Relaxed structures from a DFT study of an O vacancy near the interface of amorphous Al2O3 on amorphous InGaZn4O7

They can include metastable forms and reference structures, such as a clean host or a free molecule. Learned potentials proposed many of the starting structures, and made any amorphous part.

A periodic cell (Al52Ga11In11O154Zn44, charge +2), relaxed in HSE06:
272
Lattice="11 0 0 0 11 0 0 0 25.5228" pbc="T T T"
Al 3.607 1.313 0.025
Zn 3.556 4.384 0.024
O 5.555 3.959 0.135
Zn 0.549 1.334 0.171
Al 10.628 4.588 0.277
Zn 2.255 6.931 0.293
O 8.512 7.613 0.309
Zn 10.51 7.889 0.325
Zn 5.092 8.617 0.369
Ga 6.65 0.45 0.48
In 7.308 5.658 0.456
O 6.983 9.665 0.597
O 3.207 8.804 0.738
Zn 8.601 2.288 1.358
O 2.941 5.592 1.42
O 6.029 7.106 1.465
O 3.961 1.83 1.686
O 10.426 1.609 1.831
O 7.717 4.057 1.957
O 0.853 7.629 2.042
O 6.886 1.363 2.07
O 10.741 4.544 2.085
In 7.735 8.397 2.156
In 5.659 3.145 2.299
Zn 4.409 6.477 2.389
Zn 1.292 5.739 2.551
Zn 2.378 8.917 2.553
O 9.481 9.487 2.916
Zn 10.737 10.982 2.851
O 1.679 10.668 3.043
Ga 3.054 0.936 3.052
Zn 0.354 2.841 3.13
O 4.729 4.79 3.306
O 8.798 6.841 3.449
In 8.933 4.688 3.53
Zn 10.554 7.921 3.458
O 3.742 7.885 3.608
O 6.938 9.53 3.673
Zn 6.357 0.591 3.815
O 2.165 2.439 3.771
O 4.416 10.965 3.812
O 5.596 2.432 4.356
Zn 5.201 8.963 4.423
O 1.788 5.49 4.471
O 10.253 3.479 4.646
Ga 8.649 9.991 4.628
In 3.266 3.908 4.696
O 10.298 0.131 4.841
Zn 5.672 5.645 4.798
O 0.83 8.307 4.89
O 7.472 4.868 5.016
Zn 2.563 7.3 5.085
Ga 8.133 6.905 5.299
O 7.683 0.393 5.381
Zn 1.002 10.289 5.353
O 6.326 7.306 5.463
Zn 4.351 0.566 5.669
In 0.287 4.855 5.894
O 8.881 8.611 5.852
Zn 9.437 1.451 6.018
In 6.505 3.202 6.119
O 4.604 4.578 6.072
O 9.669 6.159 6.06
O 2.492 0.276 6.177
O 5.054 9.733 6.221
O 1.8 3.626 6.684
In 10.742 7.918 6.679
O 3.311 7.718 6.813
Zn 6.644 10.758 6.923
O 5.455 1.449 7.04
Zn 1.585 1.681 7.048
O 8.247 2.471 7.146
Zn 5.471 8.085 7.185
Zn 3.01 9.626 7.336
O 0.8 9.517 7.395
O 10.764 1.506 7.608
O 0.705 6.202 7.606
Zn 4.702 5.087 7.936
O 6.275 4.013 8.15
Zn 2.445 6.867 8.284
Zn 9.743 2.911 8.533
Ga 2.012 3.888 8.544
O 5.66 6.719 8.527
O 6.755 9.602 8.462
Zn 4.274 1.247 8.563
Zn 0.152 10.85 8.633
Zn 7.02 2.333 8.744
O 2.615 2.173 8.891
O 3.866 10.367 8.928
Zn 7.226 5.54 8.988
O 3.183 5.145 9.135
Zn 10.453 5.692 9.114
O 8.864 4.601 9.281
O 0.463 3.969 9.503
In 8.187 8.888 9.735
O 9.617 10.325 9.746
O 5.744 1.43 9.948
O 2.469 7.757 9.936
O 8.6 2.154 10.075
Zn 5.647 10.349 10.078
O 1.239 0.028 10.265
O 10.507 7.195 10.295
O 7.585 7.08 10.404
Zn 5.487 7.309 10.363
In 2.89 9.662 10.695
Ga 8.666 0.543 10.905
In 2.208 1.751 10.988
Ga 8.469 3.745 11.119
Ga 1.146 7.323 11.107
Zn 3.498 5.153 11.233
O 4.842 8.907 11.231
O 7.351 10.298 11.228
O 6.644 3.993 11.282
Ga 5.46 2.541 11.383
O 3.758 3.232 11.508
Zn 0.495 4.398 11.487
Zn 10.887 10.12 11.467
O 3.553 0.357 11.794
O 9.666 4.956 11.847
Zn 9.053 6.928 11.757
O 4.971 6.199 11.928
O 1.744 5.809 12.067
O 1.239 8.883 12.064
O 0.788 2.654 12.214
O 9.813 0.488 12.291
O 9.426 8.684 12.594
Zn 6.476 5.343 12.78
O 8.456 2.665 12.852
Zn 4.749 7.896 12.981
O 5.703 1.637 13.075
Zn 7.795 9.606 13.062
Ga 10.209 2.075 13.223
Al 4.19 0.55 13.397
O 8.02 6.266 13.592
Zn 0.025 8.598 13.693
Zn 9.676 5.321 13.836
O 3.025 7.557 13.875
Ga 7.13 2.449 14.111
Zn 4.325 3.3 14.068
Al 2.032 6.093 14.055
O 6.376 8.354 14.08
Zn 1.637 2.641 14.188
O 2.718 4.433 14.23
O 0.229 6.684 14.221
O 3.276 1.671 14.282
O 6.186 4.089 14.312
O 4.251 9.992 14.308
O 10.475 3.724 14.397
O 0.227 1.276 14.478
O 7.213 10.671 14.585
O 1.242 9.645 14.842
Al 2.864 8.945 14.94
Al 7.57 7.327 14.972
Al 5.802 9.776 15.247
Al 0.362 -0.001 15.587
O 7.807 1.901 15.75
O 9.058 7.819 15.822
O 9.701 10.416 15.945
Al 8.123 0.193 15.976
O 4.331 5.694 15.992
O 1.819 6.022 15.979
Al 10.754 3.762 16.113
Al 2.959 4.438 16.143
Al 5.885 4.784 16.055
Al 0.181 6.722 16.053
O 4.599 3.256 16.152
O 6.79 6.382 16.201
O 1.489 3.252 16.252
O 5.335 0.162 16.536
O 10.104 5.414 16.565
O 3.183 8.428 16.581
O 6.399 8.907 16.676
O 7.39 4.158 16.962
Al 9.717 8.963 16.966
O 0.881 0.531 17.096
Al 4.832 1.783 17.093
O 0.323 8.201 17.059
O 9.836 2.871 17.247
Al 3.495 6.497 17.388
Al 1.603 1.995 17.535
Al 7.946 2.534 17.525
Al 8.556 5.349 17.533
O 7.729 0.031 17.716
Al 6.412 7.454 17.772
Al 1.915 8.655 17.816
O 3.276 1.523 17.914
O 3.054 4.732 17.916
Al 6.081 10.247 17.96
O 6.154 2.334 18.194
O 5.009 6.561 18.412
O 7.771 6.585 18.535
O 2.397 7.192 18.605
O 9.455 9.428 18.661
O 2.21 10.026 18.836
O 1.077 2.941 18.921
O 5.968 8.817 19.046
O 8.769 1.899 19.092
Al 10.181 3.062 19.101
O 9.165 4.572 19.088
Al 8.925 0.139 19.237
Al 3.314 0.338 19.232
O 5.072 0.117 19.307
Al 2.491 4.184 19.462
Al 5.715 3.089 19.708
O 6.427 4.686 20.038
Al 5.169 5.927 20.05
O 3.912 3.092 20.069
O 1.117 5.278 20.06
Al 8.161 5.62 20.123
O 0.702 8.402 20.138
Al 9.977 8.511 20.061
O 10.656 0.23 20.256
Al 1.995 6.95 20.308
Al 1.171 10.133 20.402
O 9.287 7.009 20.453
Al 5.012 8.643 20.528
O 3.551 5.567 20.612
O 7.743 10.792 20.557
Al 6.087 0.328 20.837
O 2.432 0.423 20.776
O 10.509 2.998 20.945
O 3.287 8.329 20.949
O 5.86 2.045 21.129
O 5.837 7.163 21.154
Al 0.558 4.327 21.402
O 5.286 9.966 21.645
Al 10.732 1.394 21.666
O 9.499 9.171 21.662
Al 4.192 2.595 21.8
O 2.17 3.732 22.031
O 8.368 5.513 21.984
O 1.81 6.624 22.113
Al 9.01 7.262 22.18
Al 8.372 10.453 22.236
O 0.935 10.059 22.342
O 9.233 1.074 22.539
Al 3.258 5.323 22.47
Al 2.331 0.301 22.565
Al 2.948 8.058 22.711
O 3.935 1.131 22.775
O 4.657 4.039 22.765
O 1.053 1.597 22.941
O 10.778 4.789 22.944
O 6.818 0.297 22.988
Al 5.934 7.218 23.019
O 4.179 6.82 23.122
O 7.629 7.854 23.051
Al 8.95 4.536 23.277
O 10.411 7.471 23.275
Al 10.591 9.294 23.336
O 7.533 3.339 23.353
Al 5.051 10.549 23.365
Al 7.884 1.626 23.524
O 3.243 9.828 23.469
Al 0.802 6.334 23.618
Al 1.639 3.25 23.762
Al 5.994 4.152 23.888
O 8.923 9.88 23.918
O 2.272 5.078 24.068
O 6.449 5.824 24.073
O 5.751 8.833 24.085
O 1.913 7.855 24.189
Al 7.681 8.808 24.582
O 3.006 2.723 24.777
O 0.279 9.527 25.046
Al 2.105 9.551 24.973
O 5.043 0.379 25.078
O 0.377 3.164 25.094
O 9.02 4.732 25.058
O 8.005 1.44 25.245
O 0.328 6.135 25.391
O 2.16 0.292 25.508

A periodic cell (Al52Ga11In11O154Zn44, charge +2), relaxed in HSE06:
272
Lattice="11 0 0 0 11 0 0 0 25.5228" pbc="T T T"
Al 3.622 1.322 0.025
Zn 3.593 4.382 0.032
O 5.591 3.965 0.147
Zn 0.558 1.331 0.162
Al 10.643 4.592 0.306
Zn 2.279 6.908 0.274
O 8.523 7.639 0.279
Zn 5.066 8.609 0.343
Zn 10.521 7.89 0.378
Ga 6.662 0.474 0.483
In 7.349 5.703 0.494
O 7.004 9.696 0.576
O 3.185 8.799 0.752
Zn 8.627 2.303 1.369
O 2.979 5.591 1.421
O 5.999 7.147 1.402
O 3.998 1.847 1.682
O 10.44 1.57 1.83
O 7.779 4.058 1.999
O 6.915 1.361 2.084
O 10.778 4.526 2.119
O 0.827 7.59 2.086
In 7.716 8.45 2.123
In 5.735 3.163 2.275
Zn 4.441 6.498 2.383
Zn 1.347 5.713 2.557
Zn 2.343 8.881 2.57
Zn 10.705 10.912 2.801
Ga 3.093 0.946 3.034
O 9.533 9.377 2.975
O 1.695 10.686 3.04
Zn 0.359 2.782 3.146
O 8.472 6.817 3.241
O 4.827 4.814 3.286
In 9.009 4.729 3.578
Zn 10.542 7.739 3.55
O 3.779 7.911 3.589
O 6.974 9.592 3.678
O 4.439 0.014 3.85
O 2.198 2.432 3.778
Zn 6.386 0.626 3.861
O 5.685 2.498 4.355
O 1.94 5.466 4.446
Zn 5.251 8.96 4.421
In 3.384 3.876 4.634
Ga 8.678 9.975 4.647
O 10.258 3.374 4.684
O 10.308 0.113 4.827
Zn 5.736 5.637 4.806
O 0.982 8.424 4.843
O 10.082 6.301 5.087
Ga 8.107 6.924 5.131
Zn 2.642 7.303 5.071
Zn 1.123 10.38 5.117
O 7.601 4.981 5.172
O 7.725 0.368 5.439
O 6.297 7.343 5.422
Zn 4.324 0.493 5.727
In 0.384 4.828 5.788
O 8.886 8.517 5.865
Zn 9.454 1.494 5.988
O 4.649 4.576 6.067
O 2.462 0.255 6.205
In 6.499 3.211 6.173
O 5.068 9.707 6.227
In 10.818 7.985 6.54
O 1.809 3.617 6.708
O 3.262 7.677 6.855
Zn 6.643 10.741 6.947
O 5.439 1.436 7.044
Zn 1.555 1.672 7.05
O 8.236 2.486 7.164
Zn 5.417 8.068 7.189
Zn 2.87 9.585 7.408
O 0.46 6.21 7.511
O 0.819 9.44 7.54
O 10.742 1.493 7.619
Zn 4.655 5.098 7.936
O 6.211 3.991 8.206
Zn 2.288 6.846 8.275
Zn 9.73 2.905 8.544
O 5.636 6.712 8.532
O 6.744 9.604 8.495
Zn 4.26 1.226 8.572
Ga 1.988 3.848 8.566
Zn 0.123 10.839 8.651
Zn 7.01 2.321 8.769
O 2.594 2.146 8.91
O 3.84 10.347 8.93
Zn 7.166 5.516 9.037
O 3.111 5.164 9.11
Zn 10.39 5.697 9.151
O 8.82 4.593 9.286
O 0.428 3.986 9.501
In 8.175 8.878 9.758
O 9.594 10.323 9.774
O 2.415 7.742 9.925
O 5.726 1.416 9.962
O 8.587 2.147 10.094
Zn 5.627 10.339 10.095
O 1.216 0.025 10.291
O 10.474 7.188 10.329
O 7.555 7.074 10.428
Zn 5.456 7.309 10.364
In 2.861 9.649 10.699
Ga 8.643 0.536 10.927
In 2.196 1.736 11.012
Ga 8.449 3.734 11.139
Ga 1.117 7.319 11.129
Zn 3.473 5.156 11.237
O 4.808 8.896 11.239
O 6.626 3.99 11.295
O 7.328 10.291 11.254
Ga 5.438 2.54 11.389
O 3.736 3.234 11.487
Zn 0.476 4.394 11.494
Zn 10.867 10.117 11.487
O 3.548 0.345 11.801
Zn 9.021 6.927 11.787
O 9.647 4.949 11.855
O 4.951 6.193 11.933
O 1.727 5.805 12.079
O 1.225 8.879 12.081
O 0.77 2.652 12.22
O 9.789 0.482 12.317
O 9.412 8.683 12.616
Zn 6.456 5.343 12.791
O 8.444 2.665 12.868
Zn 4.74 7.893 12.992
O 5.687 1.644 13.086
Zn 7.786 9.612 13.081
Ga 10.197 2.071 13.238
Al 4.179 0.546 13.405
O 8.008 6.264 13.604
Zn 0.012 8.599 13.714
Zn 9.667 5.319 13.847
O 3.017 7.556 13.886
Ga 7.118 2.448 14.125
Zn 4.321 3.294 14.095
Al 2.024 6.091 14.067
O 6.366 8.356 14.093
Zn 1.625 2.649 14.197
O 2.715 4.432 14.24
O 0.221 6.683 14.232
O 3.261 1.671 14.28
O 6.179 4.091 14.327
O 4.243 9.993 14.324
O 10.47 3.724 14.409
O 0.223 1.277 14.488
O 7.202 10.678 14.599
O 1.236 9.645 14.855
Al 7.564 7.331 14.985
Al 2.857 8.943 14.952
Al 5.795 9.78 15.263
Al 0.359 0.002 15.598
O 7.804 1.906 15.761
O 9.057 7.82 15.83
Al 8.12 0.198 15.988
O 4.327 5.695 16.002
O 1.812 6.02 15.987
O 9.697 10.418 15.952
Al 10.752 3.763 16.126
Al 5.883 4.787 16.069
Al 0.176 6.723 16.065
O 4.596 3.255 16.166
Al 2.953 4.443 16.156
O 6.785 6.387 16.213
O 1.486 3.254 16.264
O 5.331 0.165 16.553
O 10.101 5.415 16.576
O 3.18 8.427 16.593
O 6.406 8.914 16.689
O 7.389 4.162 16.975
Al 9.716 8.966 16.974
O 0.881 0.533 17.107
Al 4.833 1.786 17.113
O 0.321 8.201 17.072
O 9.835 2.873 17.26
Al 3.498 6.501 17.401
Al 1.603 1.996 17.547
Al 7.947 2.536 17.539
Al 8.557 5.35 17.549
O 7.731 0.042 17.729
Al 6.415 7.46 17.784
Al 1.915 8.658 17.832
O 3.275 1.528 17.931
O 3.054 4.736 17.928
Al 6.084 10.254 17.975
O 6.156 2.342 18.209
O 5.013 6.562 18.422
O 7.774 6.59 18.546
O 2.401 7.194 18.618
O 9.459 9.436 18.668
O 2.216 10.031 18.848
O 1.08 2.945 18.932
O 8.772 1.906 19.109
Al 10.184 3.067 19.116
O 9.168 4.577 19.102
O 5.965 8.822 19.056
Al 8.932 0.146 19.248
Al 3.32 0.343 19.249
O 5.079 0.128 19.32
Al 2.495 4.187 19.474
Al 5.721 3.098 19.724
O 3.918 3.101 20.087
O 6.434 4.694 20.053
O 1.125 5.281 20.074
Al 8.167 5.628 20.138
Al 5.175 5.934 20.062
O 0.711 8.408 20.146
Al 9.985 8.518 20.066
O 10.665 0.238 20.266
Al 2.003 6.953 20.322
Al 1.176 10.139 20.416
O 9.295 7.016 20.456
Al 5.016 8.652 20.542
O 3.558 5.575 20.627
O 7.748 10.796 20.565
O 2.436 0.428 20.791
Al 6.095 0.338 20.852
O 10.521 3.006 20.957
O 3.291 8.336 20.962
O 5.868 2.057 21.145
O 5.839 7.17 21.165
Al 0.57 4.334 21.419
Al 10.743 1.402 21.677
O 9.512 9.179 21.665
O 5.287 9.978 21.653
Al 4.202 2.609 21.821
O 8.382 5.529 22
O 2.183 3.741 22.051
O 1.817 6.628 22.126
Al 9.017 7.279 22.183
Al 8.385 10.461 22.24
O 0.941 10.068 22.36
O 9.24 1.085 22.541
Al 3.268 5.333 22.487
Al 2.338 0.309 22.581
Al 2.954 8.067 22.723
O 3.941 1.141 22.788
O 4.675 4.054 22.788
O 6.828 0.308 22.992
O 1.059 1.606 22.96
O 10.791 4.794 22.961
Al 5.945 7.229 23.03
O 7.63 7.887 23.034
O 4.188 6.832 23.141
Al 8.962 4.555 23.299
O 10.415 7.477 23.282
O 7.552 3.356 23.358
Al 10.6 9.298 23.355
Al 5.061 10.557 23.374
Al 7.895 1.64 23.527
O 3.249 9.836 23.483
Al 0.802 6.343 23.629
Al 1.646 3.264 23.78
Al 6.024 4.176 23.903
O 8.939 9.898 23.92
O 2.285 5.092 24.087
O 6.479 5.846 24.092
O 5.754 8.849 24.083
O 1.91 7.865 24.193
Al 7.694 8.825 24.575
O 3.018 2.733 24.785
Al 2.106 9.556 24.987
O 5.056 0.391 25.082
O 0.39 3.171 25.116
O 9.036 4.741 25.084
O 0.282 9.532 25.074
O 8.017 1.466 25.25
O 0.34 6.14 25.408
O 2.176 0.3 25.519

A periodic cell (Al52Ga11In11O154Zn44, charge +1, net moment 1 μB), relaxed in HSE06:
272
Lattice="11 0 0 0 11 0 0 0 25.5228" pbc="T T T"
Al 3.601 1.317 0.007
Zn 3.545 4.389 0.035
O 5.548 3.965 0.136
Zn 0.543 1.337 0.19
Al 10.624 4.59 0.294
Zn 2.244 6.934 0.288
O 8.501 7.613 0.295
Zn 10.504 7.891 0.379
Zn 5.076 8.61 0.36
Ga 6.641 0.453 0.484
In 7.309 5.665 0.473
O 6.979 9.669 0.579
O 3.188 8.803 0.73
Zn 8.586 2.295 1.369
O 2.92 5.6 1.417
O 5.996 7.113 1.451
O 3.946 1.83 1.668
O 10.408 1.605 1.828
O 7.716 4.064 1.969
O 6.866 1.371 2.067
O 10.733 4.54 2.102
O 0.806 7.627 2.081
In 7.715 8.402 2.14
In 5.647 3.158 2.286
Zn 4.38 6.495 2.399
Zn 2.341 8.921 2.547
Zn 1.282 5.743 2.568
O 9.463 9.484 2.902
O 1.665 10.689 2.934
Zn 10.733 10.965 2.852
Ga 3.034 0.94 3.036
Zn 0.338 2.821 3.137
O 4.698 4.795 3.282
O 8.721 6.837 3.371
Zn 10.501 7.906 3.523
In 8.935 4.688 3.564
O 3.689 7.896 3.608
O 6.899 9.562 3.623
Zn 6.3 0.623 3.823
O 2.152 2.436 3.765
O 4.379 10.975 3.822
O 5.561 2.474 4.331
Zn 5.19 8.953 4.391
O 1.796 5.473 4.471
Ga 8.597 10.017 4.588
O 10.232 3.421 4.663
In 3.275 3.88 4.701
O 10.265 0.132 4.831
Zn 5.653 5.608 4.774
O 7.453 4.86 5.027
O 0.753 8.299 4.964
Zn 2.493 7.319 5.089
Ga 8.084 6.904 5.232
O 7.653 0.43 5.34
O 6.269 7.293 5.382
Zn 0.886 10.249 5.466
Zn 4.281 0.471 5.705
O 9.715 6.16 5.812
O 8.802 8.606 5.778
In 0.297 4.832 5.885
Zn 9.426 1.5 5.976
In 6.468 3.179 6.132
O 4.596 4.575 6.081
O 2.426 0.223 6.194
O 5.1 9.706 6.194
O 1.806 3.604 6.687
O 3.254 7.724 6.82
In 10.603 7.895 6.776
Zn 6.637 10.782 6.91
O 5.395 1.443 6.996
Zn 1.584 1.663 7.078
O 8.218 2.455 7.142
Zn 5.345 8.036 7.111
O 0.745 9.508 7.444
Zn 2.864 9.599 7.43
O 10.748 1.497 7.602
O 0.646 6.161 7.599
Zn 4.716 5.099 7.948
O 6.282 4.022 8.161
Zn 2.387 6.84 8.287
Zn 9.739 2.886 8.541
O 5.678 6.749 8.485
O 6.862 9.743 8.497
Zn 4.289 1.197 8.577
Ga 2.024 3.869 8.551
Zn 0.105 10.866 8.682
Zn 7.039 2.346 8.776
O 2.626 2.154 8.888
O 3.886 10.324 8.906
Zn 7.256 5.552 8.969
O 3.183 5.147 9.125
In 8.487 8.642 9.089
Zn 10.452 5.673 9.16
O 8.875 4.569 9.264
O 0.488 3.953 9.527
O 9.598 10.249 9.79
O 5.734 1.442 9.929
O 2.471 7.77 9.917
O 8.621 2.119 10.081
Zn 5.807 10.309 10.121
O 1.257 0.016 10.264
O 7.647 7.149 10.3
Zn 5.612 7.372 10.342
O 10.569 7.154 10.36
In 2.933 9.671 10.691
Ga 8.643 0.47 10.9
In 2.206 1.747 10.989
Ga 8.489 3.708 11.127
Ga 1.206 7.321 11.143
Zn 3.553 5.158 11.22
O 4.859 8.905 11.231
O 6.665 3.962 11.294
Ga 5.467 2.518 11.385
O 7.239 10.504 11.432
O 3.771 3.234 11.509
Zn 0.513 4.414 11.502
Zn 10.877 10.063 11.457
Zn 9.034 7.028 11.713
O 3.558 0.371 11.808
O 9.669 4.954 11.82
O 5.034 6.21 11.887
O 1.801 5.802 12.09
O 1.282 8.888 12.086
O 9.88 0.511 12.232
O 0.822 2.671 12.236
O 9.455 8.704 12.662
Zn 6.508 5.33 12.769
O 8.479 2.669 12.88
Zn 4.779 7.889 12.963
Zn 7.797 9.626 13.049
O 5.68 1.678 13.118
Ga 10.23 2.059 13.202
Al 4.188 0.556 13.413
O 8.04 6.283 13.572
Zn 0.059 8.608 13.714
Zn 9.704 5.341 13.787
O 3.064 7.556 13.888
Ga 7.146 2.452 14.121
Zn 4.343 3.281 14.063
Al 2.068 6.092 14.06
O 6.38 8.35 14.095
Zn 1.641 2.656 14.19
O 0.269 6.686 14.235
O 3.265 1.66 14.313
O 6.211 4.101 14.323
O 2.752 4.434 14.251
O 4.265 9.999 14.319
O 10.507 3.756 14.389
O 0.212 1.3 14.508
O 7.228 10.664 14.621
Al 2.889 8.95 14.943
O 1.27 9.659 14.862
Al 7.592 7.33 14.961
Al 5.816 9.771 15.249
Al 0.378 0.011 15.598
O 7.813 1.904 15.769
O 9.061 7.826 15.837
Al 8.14 0.196 15.993
O 4.359 5.697 16.006
O 1.859 6.034 16.001
O 9.722 10.426 15.969
Al 10.762 3.77 16.104
Al 5.907 4.788 16.05
Al 0.213 6.716 16.062
O 4.614 3.256 16.155
Al 2.991 4.431 16.151
O 6.831 6.38 16.207
O 1.5 3.266 16.262
O 5.333 0.163 16.551
O 10.123 5.423 16.579
O 3.198 8.432 16.589
O 6.377 8.902 16.691
O 7.397 4.162 16.973
Al 9.733 8.964 16.97
O 0.9 0.538 17.11
Al 4.841 1.784 17.097
O 0.337 8.201 17.064
O 9.85 2.879 17.245
Al 3.494 6.502 17.382
Al 1.614 2.008 17.537
Al 7.957 2.545 17.529
Al 8.556 5.371 17.522
O 7.733 0.017 17.729
Al 6.416 7.457 17.776
Al 1.928 8.662 17.816
O 3.284 1.534 17.927
O 3.074 4.729 17.927
Al 6.078 10.244 17.964
O 6.163 2.334 18.204
O 5.008 6.574 18.419
O 7.77 6.59 18.549
O 2.399 7.196 18.608
O 9.469 9.427 18.668
O 2.214 10.027 18.847
O 1.086 2.945 18.93
O 8.783 1.897 19.087
Al 10.188 3.07 19.094
O 9.164 4.575 19.083
O 5.982 8.822 19.063
Al 8.927 0.136 19.236
Al 3.315 0.344 19.241
O 5.072 0.118 19.316
Al 2.497 4.187 19.469
Al 5.716 3.088 19.713
O 6.426 4.685 20.041
Al 5.169 5.928 20.049
O 3.914 3.09 20.081
O 1.117 5.283 20.059
Al 8.164 5.619 20.122
Al 9.984 8.508 20.066
O 0.708 8.405 20.154
O 10.659 0.232 20.265
Al 1.997 6.953 20.309
Al 1.172 10.136 20.412
O 9.3 7.003 20.455
Al 5.016 8.642 20.532
O 3.552 5.566 20.615
O 7.748 10.799 20.561
Al 6.09 0.326 20.84
O 2.433 0.421 20.788
O 10.506 3.006 20.941
O 3.291 8.326 20.952
O 5.864 2.045 21.136
O 5.834 7.159 21.16
Al 0.556 4.334 21.402
O 5.288 9.966 21.648
Al 10.728 1.404 21.666
O 9.498 9.17 21.662
Al 4.198 2.594 21.809
O 2.166 3.742 22.033
O 8.366 5.514 21.986
O 1.808 6.622 22.113
Al 9.007 7.263 22.179
Al 8.377 10.457 22.238
O 0.93 10.064 22.36
O 9.231 1.082 22.542
Al 3.253 5.322 22.473
Al 2.325 0.307 22.58
Al 2.949 8.056 22.712
O 3.933 1.132 22.784
O 4.657 4.042 22.77
O 1.047 1.611 22.936
O 10.775 4.787 22.947
O 6.819 0.296 22.991
Al 5.933 7.216 23.022
O 7.625 7.861 23.042
O 4.177 6.816 23.128
Al 8.945 4.541 23.285
O 10.406 7.467 23.271
Al 10.588 9.287 23.349
O 7.529 3.343 23.357
Al 5.05 10.543 23.367
Al 7.88 1.629 23.528
O 3.246 9.82 23.463
Al 0.795 6.336 23.622
Al 1.629 3.259 23.765
Al 5.993 4.159 23.896
O 8.924 9.882 23.918
O 2.263 5.086 24.071
O 6.457 5.828 24.079
O 5.744 8.828 24.081
O 1.905 7.856 24.181
Al 7.679 8.809 24.578
O 3.008 2.736 24.767
Al 2.094 9.551 24.964
O 5.038 0.377 25.074
O 0.38 3.171 25.107
O 9.018 4.731 25.066
O 0.271 9.513 25.061
O 7.997 1.445 25.249
O 2.149 0.305 25.444
O 0.319 6.141 25.399
